Relaxed structures: P63/mmc Ru(0001) on F-43m GaAs(110)

11 cells of Ru(0001) on 3 of GaAs(110), with [5-4-10] along [1-1-2]; the film is strained by +2.0% and −4.3% in the plane and +0.8% along its normal. The learned potential PET-MAD placed the film on the substrate, for up to three pairs of terminations. DFT then relaxed up to 6 Å on each side of the interface, with the rest of the substrate held and the rest of the film rigid, and the same atoms of each slab alone.

The interface (As36Ga36Ru66), relaxed in r2SCAN+rVV10:
138
Lattice="3.9949 5.6497 0 -7.9899 5.6497 0 0 0 48" pbc="T T F"
As -0.008 1.229 6.505
As -4.003 6.878 6.505
As -0.008 6.878 6.505
Ga -2.005 2.421 7.174
Ga -6 8.071 7.174
Ga -2.005 8.071 7.174
Ga -0.001 0.015 8.659
Ga -3.996 5.665 8.659
Ga -0.001 5.665 8.659
As -5.995 4.246 8.759
As -2 4.246 8.759
As 1.995 4.246 8.759
As -0.001 1.387 10.724
As -3.996 7.037 10.724
As -0.001 7.037 10.724
Ga -1.998 2.811 10.756
Ga -5.993 8.46 10.756
Ga -1.998 8.46 10.756
Ga 0 0 12.738
As -5.992 4.237 12.738
As -1.998 4.237 12.738
As 1.998 4.237 12.738
Ga -3.995 5.65 12.738
Ga 0 5.65 12.738
As 0 1.412 14.735
Ga -1.998 2.825 14.735
Ga 1.998 2.825 14.735
As -3.995 7.062 14.735
As 0 7.062 14.735
Ga -1.998 8.475 14.735
Ga 0 0 16.733
As -5.992 4.237 16.733
As -1.998 4.237 16.733
As 1.998 4.237 16.733
Ga -3.995 5.65 16.733
Ga 0 5.65 16.733
As 0 1.412 18.73
Ga -1.998 2.825 18.73
Ga 1.998 2.825 18.73
As -3.995 7.062 18.73
As 0 7.062 18.73
Ga -1.998 8.475 18.73
Ga 0 0 20.728
As -5.992 4.237 20.728
As -1.998 4.237 20.728
As 1.998 4.237 20.728
Ga -3.995 5.65 20.728
Ga 0 5.65 20.728
As 0 1.412 22.725
Ga -1.998 2.825 22.725
Ga 1.998 2.825 22.725
As -3.995 7.062 22.725
As 0 7.062 22.725
Ga -1.998 8.475 22.725
Ga 0.004 0.032 24.731
As -5.98 4.285 24.69
As 2.015 4.255 24.714
Ga -3.97 5.64 24.701
Ga -0.019 5.59 24.677
As -2.018 4.184 24.751
As -3.997 7.119 26.641
Ga -1.967 8.458 26.602
As 0.039 1.473 26.714
Ga -2.075 2.724 26.737
As -0.06 6.922 26.692
Ga 2.016 2.933 26.767
Ga -0.296 5.771 28.846
Ga 0.173 0.477 28.905
As 2.011 4.262 28.879
Ga -3.462 6.561 28.916
As -2.01 9.348 28.915
As -2.546 3.679 28.959
Ru -4.326 3.82 30.665
Ru -2.059 5.367 30.694
Ru 0.475 4.319 30.873
Ru -6.812 4.853 30.893
Ru 2.601 5.883 30.867
Ru 0.136 6.941 30.948
Ru -2.483 7.942 30.895
Ru -5.032 8.906 30.916
Ru 0.807 1.774 30.955
Ru -1.675 2.76 30.968
Ru -4.663 6.405 30.981
Ru -0.56 5.536 32.946
Ru 0.168 0.388 32.986
Ru -0.166 2.954 33.019
Ru -2.713 3.975 32.992
Ru 2.011 4.477 32.99
Ru -5.258 4.984 32.992
Ru -3.086 6.509 32.96
Ru 1.636 7.041 32.998
Ru -5.642 7.561 33.039
Ru -0.904 8.098 32.963
Ru -3.46 9.097 32.977
Ru 0.802 1.753 35.142
Ru -1.741 2.781 35.134
Ru -4.271 3.807 35.113
Ru 0.441 4.337 35.126
Ru -6.814 4.835 35.114
Ru -2.088 5.35 35.111
Ru 2.622 5.863 35.125
Ru -4.637 6.375 35.145
Ru 0.073 6.892 35.141
Ru -2.467 7.913 35.111
Ru -4.993 8.945 35.136
Ru 0.172 0.364 37.28
Ru -0.192 2.932 37.28
Ru -2.734 3.959 37.28
Ru 1.987 4.473 37.28
Ru -5.276 4.986 37.28
Ru -0.555 5.5 37.28
Ru -3.097 6.527 37.28
Ru 1.624 7.041 37.28
Ru -5.639 7.554 37.28
Ru -0.918 8.068 37.28
Ru -3.46 9.095 37.28
Ru 0.796 1.751 39.44
Ru -1.746 2.779 39.44
Ru -4.288 3.806 39.44
Ru 0.433 4.319 39.44
Ru -6.83 4.833 39.44
Ru -2.109 5.347 39.44
Ru 2.612 5.86 39.44
Ru -4.651 6.374 39.44
Ru 0.07 6.887 39.44
Ru -2.472 7.915 39.44
Ru -5.015 8.942 39.44
Ru 0.153 0.357 41.514
Ru -0.21 2.925 41.514
Ru -2.753 3.952 41.514
Ru 1.969 4.466 41.514
Ru -5.295 4.979 41.514
Ru -0.573 5.493 41.514
Ru -3.116 6.52 41.514
Ru 1.606 7.034 41.514
Ru -5.658 7.547 41.514
Ru -0.937 8.061 41.514
Ru -3.479 9.088 41.514

The strained slab of P63/mmc Ru(0001) alone (Ru66), relaxed in r2SCAN+rVV10:
66
Lattice="3.9949 5.6497 0 -7.9899 5.6497 0 0 0 24" pbc="T T F"
Ru 0.806 1.766 6.703
Ru -1.736 2.793 6.703
Ru -4.278 3.82 6.703
Ru 0.443 4.333 6.703
Ru -6.82 4.847 6.703
Ru -2.099 5.361 6.703
Ru 2.622 5.874 6.703
Ru -4.641 6.388 6.703
Ru 0.08 6.902 6.703
Ru -2.462 7.929 6.703
Ru -5.004 8.956 6.703
Ru 0.178 0.376 8.761
Ru -0.186 2.944 8.761
Ru -2.728 3.971 8.761
Ru 1.994 4.485 8.761
Ru -5.27 4.998 8.761
Ru -0.549 5.512 8.761
Ru -3.091 6.539 8.761
Ru 1.63 7.053 8.761
Ru -5.633 7.566 8.761
Ru -0.912 8.08 8.761
Ru -3.454 9.107 8.761
Ru 0.813 1.761 10.909
Ru -1.729 2.788 10.909
Ru -4.272 3.815 10.909
Ru 0.45 4.329 10.909
Ru -6.814 4.843 10.909
Ru -2.093 5.356 10.909
Ru 2.629 5.87 10.909
Ru -4.635 6.384 10.909
Ru 0.086 6.897 10.909
Ru -2.456 7.924 10.909
Ru -4.998 8.952 10.909
Ru 0.178 0.371 13.066
Ru -0.185 2.939 13.066
Ru -2.727 3.966 13.066
Ru 1.994 4.48 13.066
Ru -5.269 4.994 13.066
Ru -0.548 5.507 13.066
Ru -3.09 6.535 13.066
Ru 1.631 7.048 13.066
Ru -5.633 7.562 13.066
Ru -0.911 8.075 13.066
Ru -3.454 9.103 13.066
Ru 0.803 1.759 15.226
Ru -1.739 2.786 15.226
Ru -4.281 3.813 15.226
Ru 0.44 4.327 15.226
Ru -6.824 4.84 15.226
Ru -2.102 5.354 15.226
Ru 2.619 5.867 15.226
Ru -4.645 6.381 15.226
Ru 0.077 6.895 15.226
Ru -2.466 7.922 15.226
Ru -5.008 8.949 15.226
Ru 0.16 0.364 17.3
Ru -0.203 2.932 17.3
Ru -2.746 3.959 17.3
Ru 1.976 4.473 17.3
Ru -5.288 4.987 17.3
Ru -0.567 5.5 17.3
Ru -3.109 6.527 17.3
Ru 1.612 7.041 17.3
Ru -5.651 7.554 17.3
Ru -0.93 8.068 17.3
Ru -3.472 9.095 17.3
